Relaxed surfaces of Li4Ca2Cu6As4S13 (I-42m)

Miller indices refer to the conventional cell with roughly a = 11.1 Å, c = 10.4 Å. A slab's termination, or an adsorbate's site, needn't be the most stable one. Unless it was free, the lattice is the bulk crystal's, which may come from another functional.

A (101) slab (8 As, 4 Ca, 12 Cu, 8 Li and 26 S atoms), relaxed in r2SCAN with the first 23 atoms held:
58
Lattice="9.2824 0 0 -2.9549 8.7995 0 0 0 28.747" pbc="T T F"
S 6.483 6.553 11.547
As 4.448 0.128 11.739
Cu 1.642 2.724 11.726
S 2.955 4.55 11.726
As 7.57 4.558 11.712
Cu 4.268 6.376 11.726
S 3.731 8.532 11.904
Cu 4.222 3.639 13.341
Cu 1.642 5.494 13.289
S 0.611 1.695 13.413
S 6.435 3.595 13.418
S 0.995 7.613 13.533
Ca -1.686 7.887 13.609
Li 7.411 1.346 13.705
S 0.611 4.582 15.042
S 3.5 2.61 15.164
Li 4.409 0.338 15.492
As 1.263 2.44 15.466
Li 7.411 4.512 15.492
As 4.448 6.825 15.517
S 6.852 0.2 15.819
S 6.686 6.888 15.942
Li 4.409 3.504 17.278
S 3.778 8.588 7.598
S 6.709 6.935 7.737
As 1.523 2.37 7.973
S 3.733 2.532 8.228
Li 4.403 0.192 8.251
S 0.853 4.478 8.303
Li -1.528 4.808 8.307
As 4.646 6.707 8.261
Ca 7.644 1.169 9.782
Li -1.506 7.831 9.845
S 1.024 1.42 10.034
S 6.459 3.603 9.967
Cu 4.232 3.57 10.129
S 0.89 7.523 10.077
Cu 1.586 5.419 10.166
S 3.858 5.875 17.478
S 6.829 3.246 17.588
Ca 1.2 5.483 17.641
S 0.164 8.077 17.614
Cu 7.556 1.154 17.718
Cu -2.046 8.024 17.793
S 2.86 2.519 18.805
As 4.109 0.604 19.161
S 5.566 8.532 19.195
Cu 0.762 2.584 19.508
As 6.891 4.514 19.49
Cu 4.179 6.738 19.49
S -0.134 4.563 19.885
Cu 1.03 0.206 20.274
Cu 7.855 1.478 20.258
S 3.048 0.128 21.123
S 6.449 2.959 21.07
S 3.07 5.836 21.14
Li 0.876 6.523 21.143
Ca 3.696 3.307 21.26

A (110) slab (8 As, 4 Ca, 12 Cu, 8 Li and 26 S atoms), relaxed in r2SCAN with the first 22 atoms held:
58
Lattice="9.2824 0 0 -3.3727 8.648 0 0 0 30.3477" pbc="T T F"
Cu 4.268 3.427 12.933
Cu 1.642 5.221 12.933
S 6.483 3.184 12.999
S 0.611 7.197 12.999
S 0.942 1.379 13.119
Li 7.782 1.026 13.16
Li -1.872 7.622 13.16
S 3.731 2.523 14.898
S 0.995 4.393 14.898
Ca 4.641 0 15.174
As 1.493 2.185 15.161
Ca -1.686 4.324 15.174
As 4.448 6.509 15.186
S 7.322 0.069 15.45
S -2.596 6.847 15.45
Li 4.456 3.298 17.188
Li 1.454 5.35 17.188
S 3.897 5.703 17.229
S 6.939 2.873 17.349
S 0.155 7.508 17.349
Cu 7.969 0.897 17.415
Cu -2.059 7.751 17.415
As 1.358 2.53 7.506
S 3.581 2.687 7.703
S 0.794 4.664 7.902
Ca -1.359 5.943 8.928
Li 3.199 0.903 9.126
S 0.882 1.398 9.486
S 6.521 3.49 9.53
Cu 4.267 3.632 9.593
S 0.919 7.462 9.566
Li 7.748 1.338 9.744
Cu 1.8 5.382 9.744
Cu 1.618 2.462 11.308
S 2.952 4.31 11.343
Cu 4.232 6.177 11.298
S 6.469 6.31 11.339
As 4.718 0.029 11.414
As 7.555 4.299 11.386
S 3.579 8.313 11.389
As -1.609 4.353 18.934
Cu 1.277 1.853 19.05
S 3.514 1.986 19.008
S 0.625 3.989 18.959
Cu 4.573 6.786 19.04
As 1.227 8.623 18.962
S 5.907 8.634 19.005
Cu 8.127 1.058 20.604
Li 1.42 5.662 20.603
S 7.246 3.138 20.782
S 0.193 7.814 20.818
Cu -2.061 7.956 20.755
S 3.837 5.722 20.862
Li 6.154 5.227 21.222
Ca 4.968 1.619 21.419
S 7.122 0.34 22.446
S 6.536 7.011 22.645
As 4.313 6.854 22.841

A (211) slab (12 As, 6 Ca, 18 Cu, 12 Li and 39 S atoms), relaxed in r2SCAN with the first 33 atoms held:
87
Lattice="9.2824 0 0 -0.4178 15.0668 0 0 0 28.0603" pbc="T T F"
Cu 5.014 1.757 11.722
Cu 4.642 13.645 11.753
Ca 4.641 5.847 11.909
Li 4.456 9.712 11.965
S 7.322 6.047 12.112
S 6.939 9.427 12.32
Cu 7.641 0.212 12.635
S 0.573 0.037 12.816
As 7.82 4.012 13.008
As 7.591 11.494 13.024
S 0.776 4.437 13.063
S 0.546 11.195 13.2
Cu 7.969 7.76 13.382
S 4.367 2.043 13.836
S 3.897 13.61 13.837
Ca 1.686 2.125 14.108
Li 1.454 13.327 14.052
S 3.48 9.469 14.22
Cu 1.313 6.215 14.295
Cu 1.267 9.393 14.265
S 3.528 5.972 14.361
S 7.104 0.433 14.787
Li 4.456 11.561 15.095
As 4.865 0.276 15.186
S 7.27 4.357 15.176
S 0 7.797 15.208
As 4.616 7.783 15.216
S 6.939 11.113 15.174
Li 4.827 4.032 15.321
Cu 7.969 9.378 16.121
Cu 8.015 6.2 16.151
Ca 7.596 13.469 16.308
Li 7.828 2.266 16.364
S 4.719 1.832 7.507
S 4.258 13.319 7.553
S 6.83 7.229 8.066
Ca 1.99 12.045 8.284
As 5.337 3.739 8.511
Cu 5.224 0.054 8.695
Li 2.808 2.272 8.734
As 4.928 11.466 8.677
S 7.405 3.421 9.14
Cu 5.04 7.46 9.088
S 7.02 11.915 9.13
S 0.987 9.683 9.217
S 1.146 6.065 9.265
Li 7.998 5.745 9.487
Ca 7.605 9.254 9.573
S 0.837 1.794 9.927
S 0.41 13.48 9.934
Cu 7.932 1.46 10.066
Cu 7.494 13.87 10.146
S 4.123 3.463 10.545
As 1.41 7.783 10.557
S 3.685 7.994 10.613
S 6.243 0.18 10.706
Li 1.483 4.129 10.71
S 3.848 11.839 10.69
As 1.9 0.111 10.967
Li 1.349 11.302 11.042
S 1.028 13.712 16.484
S 1.001 2.083 16.69
Cu 1.247 7.678 17.077
S 3.507 7.642 17.22
As 1.566 11.648 17.312
S 3.856 12.047 17.421
S 4.061 3.594 17.614
As 1.799 4.017 17.665
Cu 0.875 0.248 18.029
Li 4.904 5.788 18.047
S 7.286 5.999 18.263
S 7.158 9.495 18.261
S 7.003 1.886 18.569
Ca 4.462 9.719 18.597
Cu 4.754 1.825 18.76
Cu 4.432 13.72 18.778
S 6.68 13.459 18.878
Li 8.215 3.914 19.207
S 0.807 7.822 19.23
Li 8.049 11.483 19.319
As 8.256 0.27 19.54
S 1.108 11.928 19.475
As 7.949 7.73 19.603
Cu 1.934 13.949 19.579
Cu 2.294 1.555 19.689
S 1.287 3.498 19.768
S 3.956 0.226 20.07
